Relaxed structures: Zr4VC3N2

In Zr4VC3N2, every C atom was replaced by B or O. Each began in the structure of Zr4VC3N2, and the atoms and the lattice relaxed within its symmetry.

Zr4VC3N2 (R-3m), relaxed in PBEsol (VASP):
{"group": "R-3m", "cell": {"a": 3.209, "c": 38.924}, "sites": [["C", "3b", 0, 0, 0.5], ["C", "6c", 0, 0, 0.3046], ["N", "6c", 0, 0, 0.0973], ["V", "3a", 0, 0, 0], ["Zr", "6c", 0, 0, 0.2008], ["Zr", "6c", 0, 0, 0.3952]]}

Zr4VB3N2 (R-3m), held on the lattice of Zr4VC3N2, relaxed in PBEsol (VASP):
{"group": "R-3m", "cell": {"a": 3.209, "c": 38.925}, "sites": [["B", "3b", 0, 0, 0.5], ["B", "6c", 0, 0, 0.3059], ["N", "6c", 0, 0, 0.0975], ["V", "3a", 0, 0, 0], ["Zr", "6c", 0, 0, 0.2027], ["Zr", "6c", 0, 0, 0.3975]]}
